Relaxed point defects in ZnAlON (P41)

Each is one defect in a periodic cell, named by the atoms that it adds and removes. Nearby atoms may have rearranged, and its site needn't be the most stable one. Unless it was free, the lattice is the bulk crystal's, which may come from another functional.

Be in place of one Al atom (Al15BeN16O16Zn16, charge +1), loosely relaxed in r2SCAN:
64
Lattice="5.4182 5.4182 -6.312 5.4182 -5.4182 -6.312 -5.4182 5.4182 -6.312" pbc="T T T"
Zn 6.262 3.924 -15.72
N 4.293 3.56 -15.645
O 3.683 6.136 -14.374
Zn 1.817 6.89 -14.18
Al 3.574 4.241 -14.11
N 1.803 3.562 -13.707
N 1.311 2.222 -12.813
Al 6.407 3.682 -12.678
O 4.585 3.893 -12.7
Zn 4.569 1.582 -12.553
Al 0.902 9.17 -12.637
N 6.519 1.852 -12.523
Be 0.75 3.874 -12.458
N 1.054 7.327 -12.507
O 1.379 -0.648 -11.247
Al 1.823 1.144 -11.182
O 1.334 4.597 -11.164
O 6.937 -0.907 -11.105
Al 7.214 0.931 -11.103
Al 1.699 6.373 -11.081
Zn 9.226 -0.936 -10.961
N 9.071 1.041 -11.044
N 3.625 1.068 -10.953
N 3.535 6.423 -10.955
Zn 3.869 -0.885 -10.912
Zn 3.75 4.459 -10.944
O 0.875 1.586 -9.695
O 6.343 1.45 -9.595
O 0.86 6.985 -9.605
Al -0.969 1.679 -9.533
Al 4.513 1.735 -9.496
Al -0.963 7.152 -9.512
N 4.374 3.563 -9.35
Zn 0.868 3.823 -9.365
Zn 6.299 3.937 -9.427
N 4.394 -1.866 -9.341
N -1.113 3.497 -9.309
Zn 6.376 -1.773 -9.248
O 3.94 0.861 -8.028
O -1.49 6.263 -8.028
O 3.98 6.28 -8.019
Al 3.684 -0.96 -7.915
Zn 1.665 0.955 -7.875
Al -1.744 4.449 -7.889
Al 3.659 4.464 -7.915
Zn -3.8 6.313 -7.884
N 1.841 -1.019 -7.824
N -3.593 4.363 -7.788
N 1.826 4.4 -7.777
Zn 1.598 6.361 -7.835
O 4.528 -1.506 -6.402
O -0.874 3.929 -6.402
O 4.505 3.881 -6.44
Zn 4.491 -3.592 -6.319
N 1.026 1.839 -6.273
Al 0.951 3.686 -6.326
Zn -0.909 1.538 -6.214
Zn 4.508 1.607 -6.241
O 1.523 -0.857 -4.89
Al 1.755 0.961 -4.831
Zn 3.8 -0.933 -4.593
N 3.579 1.039 -4.644
O 0.852 1.47 -3.351
Al -0.978 1.718 -3.221

Be in place of one Al atom (Al15BeN16O16Zn16, charge +3, atomic moments summing to 1.4 μB), loosely relaxed in r2SCAN:
64
Lattice="5.4182 5.4182 -6.312 5.4182 -5.4182 -6.312 -5.4182 5.4182 -6.312" pbc="T T T"
N 4.315 3.558 -15.676
Zn 6.324 3.677 -15.633
O 3.727 6.227 -14.353
Al 3.759 4.417 -14.203
Zn 1.779 6.796 -14.18
N 1.895 3.816 -13.972
N 1.654 2.734 -13.299
O 4.57 3.899 -12.724
Al 6.397 3.675 -12.63
Al 0.903 9.131 -12.633
Zn 4.494 1.643 -12.543
N 6.49 1.842 -12.499
N 1.052 7.293 -12.527
Be 0.667 3.921 -12.403
O 6.955 -0.912 -11.195
O 1.35 4.587 -11.214
O 1.379 -0.874 -11.124
Al 7.162 0.907 -11.077
Al 1.711 6.376 -11.087
Zn 3.968 -0.946 -10.963
Zn 9.265 -0.925 -10.985
N 9.007 1.036 -10.966
N 3.591 1.02 -10.939
Zn 3.794 4.474 -10.933
N 3.539 6.425 -10.92
Al 1.854 0.738 -10.721
O 6.294 1.33 -9.566
O 0.823 1.529 -9.587
O 0.841 6.959 -9.609
Zn 6.347 -1.683 -9.497
Al -1.002 1.73 -9.506
Al 4.503 1.717 -9.472
Al -0.99 7.147 -9.535
N 4.399 3.543 -9.357
Zn 0.862 3.847 -9.391
Zn 6.295 3.989 -9.362
N 4.407 -1.861 -9.34
N -1.108 3.542 -9.321
O 3.908 0.841 -8.013
O -1.491 6.291 -8.023
O 4.063 6.27 -7.991
Al 3.698 -0.971 -7.917
Al -1.743 4.472 -7.885
Al 3.682 4.46 -7.927
Zn -3.712 6.386 -7.93
N 1.863 -1.071 -7.784
Zn 1.646 0.888 -7.757
N 1.847 4.396 -7.828
Zn 1.459 6.302 -7.811
N -3.596 4.464 -7.722
O 4.547 -1.619 -6.41
Al 0.979 3.664 -6.394
O -0.849 3.919 -6.434
O 4.512 3.872 -6.443
Zn 4.003 -3.591 -6.324
Zn -0.929 1.595 -6.173
Zn 4.494 1.632 -6.248
N 1.008 1.839 -6.245
O 1.51 -0.854 -4.852
Al 1.75 0.972 -4.82
N 3.572 1.035 -4.666
Zn 3.75 -0.915 -4.58
O 0.884 1.535 -3.342
Al -0.954 1.719 -3.197

Be in place of one Al atom (Al15BeN16O16Zn16, atomic moments summing to 0.8 μB), loosely relaxed in r2SCAN:
64
Lattice="5.4182 5.4182 -6.312 5.4182 -5.4182 -6.312 -5.4182 5.4182 -6.312" pbc="T T T"
N 4.36 3.571 -15.687
Zn 6.333 3.828 -15.704
O 3.872 6.249 -14.356
Al 3.652 4.415 -14.223
Zn 1.591 6.282 -14.108
N 1.818 4.277 -13.991
O 4.557 3.891 -12.76
Al 6.383 3.68 -12.665
Al 0.959 9.098 -12.676
Zn 4.511 1.618 -12.552
Be 0.962 3.717 -12.618
N 6.485 1.847 -12.524
N 1.073 1.977 -12.51
N 1.05 7.264 -12.544
O 6.938 -0.875 -11.174
O 1.478 -0.832 -11.2
O 1.469 4.523 -11.229
Al 7.187 0.946 -11.099
Al 1.75 0.993 -11.078
Al 1.721 6.335 -11.111
Zn 3.812 -0.919 -10.972
Zn 9.257 -0.916 -10.986
N 3.578 1.053 -10.952
N 9.043 1.054 -10.99
Zn 3.716 4.442 -10.984
N 3.554 6.434 -10.957
O 6.309 1.448 -9.599
O 0.861 1.5 -9.6
O 0.861 6.913 -9.622
Al -0.959 1.74 -9.503
Al 4.486 1.736 -9.508
Al -0.959 7.158 -9.52
N 4.374 -1.852 -9.385
N -1.056 3.569 -9.362
N 4.379 3.566 -9.376
Zn 0.923 3.833 -9.427
Zn 6.331 3.867 -9.395
Zn 6.341 -1.617 -9.333
O 3.937 0.855 -8.033
O -1.494 6.299 -8.028
O 3.95 6.296 -8.024
Al 3.7 -0.972 -7.926
Al -1.746 4.479 -7.934
Al 3.68 4.468 -7.938
N 1.859 -1.048 -7.796
Zn 1.621 0.918 -7.811
N -3.582 4.419 -7.787
N 1.847 4.379 -7.802
Zn 1.596 6.34 -7.825
Zn -3.863 6.376 -7.788
O 4.569 -1.542 -6.454
O -0.868 3.936 -6.451
O 4.551 3.904 -6.461
Al 0.956 3.683 -6.356
Zn 4.451 -3.608 -6.279
Zn -0.923 1.57 -6.237
Zn 4.498 1.611 -6.239
N 1.037 1.848 -6.224
O 1.488 -0.86 -4.876
Al 1.743 0.953 -4.785
Zn 3.888 -0.918 -4.68
N 3.574 1.038 -4.645
O 0.864 1.495 -3.302
Al -0.964 1.732 -3.225

Be in place of one Al atom (Al15BeN16O16Zn16, charge +2, atomic moments summing to 0.7 μB), loosely relaxed in r2SCAN:
64
Lattice="5.4182 5.4182 -6.312 5.4182 -5.4182 -6.312 -5.4182 5.4182 -6.312" pbc="T T T"
N 4.317 3.554 -15.673
Zn 6.306 3.737 -15.64
O 3.705 6.185 -14.364
Al 3.642 4.346 -14.195
Zn 1.747 6.715 -14.16
N 1.809 3.847 -13.878
N 1.565 2.637 -13.188
O 4.551 3.879 -12.735
Zn 4.5 1.641 -12.555
Al 6.386 3.675 -12.644
Al 0.907 9.142 -12.648
N 6.494 1.842 -12.496
Be 0.781 3.929 -12.478
N 1.058 7.31 -12.517
O 6.939 -0.92 -11.178
O 1.364 -0.82 -11.156
O 1.364 4.605 -11.175
Al 7.167 0.899 -11.081
Al 1.723 6.383 -11.081
Zn 9.261 -0.933 -10.982
N 9.016 1.031 -10.987
Zn 3.975 -0.934 -10.95
N 3.599 1.03 -10.943
Zn 3.745 4.463 -10.95
N 3.554 6.431 -10.929
Al 1.838 0.817 -10.817
O 6.295 1.329 -9.568
O 0.825 1.526 -9.602
O 0.862 6.981 -9.609
Al -1.009 1.706 -9.504
Al 4.509 1.726 -9.478
Al -0.971 7.147 -9.535
Zn 6.397 -1.703 -9.408
N 4.39 3.554 -9.362
Zn 0.854 3.854 -9.395
Zn 6.286 4.024 -9.373
N 4.422 -1.857 -9.34
N -1.116 3.521 -9.322
O 3.917 0.851 -8.016
O -1.432 6.265 -8.033
O 4.04 6.283 -7.994
Al 3.712 -0.97 -7.913
Al -1.743 4.466 -7.894
Al 3.673 4.47 -7.929
Zn -3.717 6.404 -7.866
N 1.871 -1.072 -7.786
Zn 1.656 0.887 -7.783
N 1.838 4.396 -7.816
Zn 1.481 6.318 -7.816
N -3.595 4.471 -7.739
O 4.512 3.877 -6.452
O 4.547 -1.587 -6.401
Al 0.969 3.662 -6.38
O -0.859 3.911 -6.432
Zn 4.076 -3.546 -6.32
N 1.018 1.831 -6.257
Zn -0.921 1.561 -6.197
Zn 4.504 1.627 -6.243
O 1.5 -0.854 -4.867
Al 1.754 0.964 -4.821
N 3.578 1.031 -4.662
Zn 3.79 -0.923 -4.6
O 0.885 1.505 -3.346
Al -0.941 1.725 -3.203

Be in place of one Al atom (Al31BeN32O32Zn32, charge -1), loosely relaxed in r2SCAN:
128
Lattice="0 10.8364 -6.312 10.8364 0 -6.312 -10.8364 0 -6.312" pbc="T T T"
O 1.495 9.995 -17.5
Zn -1.579 9.942 -17.285
O 0.862 6.916 -15.91
Al -0.957 7.161 -15.82
N -1.045 8.993 -15.685
Zn 0.921 9.242 -15.704
O -1.501 6.28 -14.34
Al -1.745 9.886 -14.248
Al 3.676 9.875 -14.242
Zn 1.539 6.259 -14.08
N -3.574 9.794 -14.1
N 1.846 9.798 -14.102
N 1.822 4.331 -14.015
O -0.847 3.892 -12.761
O -6.291 9.329 -12.759
O -0.87 9.349 -12.766
O 4.551 9.341 -12.76
Be 1.025 3.656 -12.663
Al -4.467 9.091 -12.664
Al 0.953 9.095 -12.67
Al 6.373 9.098 -12.662
Zn -0.868 1.756 -12.531
N 1.087 1.951 -12.517
Zn -6.334 7.004 -12.537
Zn -0.921 7.004 -12.537
Zn 4.492 6.987 -12.539
N -4.37 7.262 -12.523
N 1.033 7.273 -12.521
N 6.455 7.268 -12.52
O 1.506 4.515 -11.23
O -3.946 4.552 -11.182
O 6.918 4.554 -11.184
O -3.927 9.965 -11.181
O 1.497 9.967 -11.186
O 6.916 9.976 -11.182
Al 1.742 1.007 -11.11
Al 1.725 6.328 -11.11
Al -3.675 6.36 -11.086
Al 7.157 6.374 -11.087
N -1.83 1.062 -10.967
Zn 3.704 4.442 -10.985
Zn -7.043 4.479 -10.954
Zn -1.51 4.488 -11.005
Zn -7.036 9.916 -10.961
Zn -1.598 9.911 -10.963
Zn 3.807 9.907 -10.964
N 3.578 1.04 -10.938
N -7.271 6.449 -10.942
N 3.557 6.442 -10.945
N -1.848 6.45 -10.94
N 8.987 6.464 -10.945
O -4.545 1.501 -9.613
O 0.872 1.5 -9.602
O 6.29 1.496 -9.603
O -4.552 6.914 -9.607
O 0.864 6.899 -9.614
O 6.282 6.914 -9.604
Al -6.371 1.735 -9.508
Al 4.468 1.738 -9.505
Al -0.95 1.751 -9.517
Al -6.381 7.142 -9.5
Al 4.452 7.145 -9.516
Al -0.953 7.157 -9.51
N -6.474 3.56 -9.354
N -1.036 3.577 -9.364
N 4.365 3.568 -9.373
Zn -4.512 3.829 -9.384
Zn 0.941 3.827 -9.441
Zn 6.323 3.834 -9.387
N -6.468 8.976 -9.366
N -1.041 8.989 -9.362
N 4.368 8.979 -9.365
Zn -4.503 9.226 -9.379
Zn 0.922 9.242 -9.381
Zn 6.332 9.233 -9.386
O -6.884 0.856 -8.026
O -1.501 0.872 -8.034
O 3.925 0.86 -8.025
O -6.902 6.257 -8.024
O -1.499 6.292 -8.023
O 3.919 6.278 -8.025
Al -7.199 4.435 -7.909
Al 9.116 4.439 -7.907
Al -1.741 4.467 -7.937
Al 3.667 4.455 -7.934
Al -1.735 9.893 -7.925
Al 3.675 9.884 -7.93
Zn -3.822 0.924 -7.812
Zn 1.598 0.927 -7.811
Zn 7.049 0.927 -7.809
Zn -9.261 0.964 -7.763
N -3.572 4.378 -7.788
N 1.836 4.371 -7.796
N 7.271 4.371 -7.79
Zn -3.823 6.34 -7.807
Zn 1.592 6.336 -7.81
Zn 7.038 6.334 -7.809
N -3.567 9.791 -7.787
N 1.845 9.82 -7.788
O -0.874 3.921 -6.451
O 4.541 3.913 -6.45
O -0.862 9.33 -6.45
Al -4.466 3.678 -6.351
Al 0.95 3.679 -6.352
Al 6.37 3.68 -6.354
O -6.285 3.902 -6.444
Al 0.964 9.105 -6.353
Zn -6.349 1.621 -6.228
Zn -0.923 1.604 -6.229
Zn 4.503 1.593 -6.226
N -4.373 1.848 -6.209
N 1.041 1.848 -6.208
N 6.463 1.849 -6.214
Zn -0.918 7.035 -6.225
N 1.051 7.272 -6.206
O 1.481 4.544 -4.859
Al -3.679 0.953 -4.775
Al 1.737 0.956 -4.77
Al 7.177 0.965 -4.781
Al 1.733 6.364 -4.766
N -1.85 1.036 -4.635
N 3.569 1.036 -4.63
Zn -1.597 4.498 -4.647
O 0.854 1.471 -3.292
Al -0.961 1.734 -3.193
N -1.049 3.562 -3.059
Zn 0.914 3.806 -2.99
O -1.504 0.874 -1.705
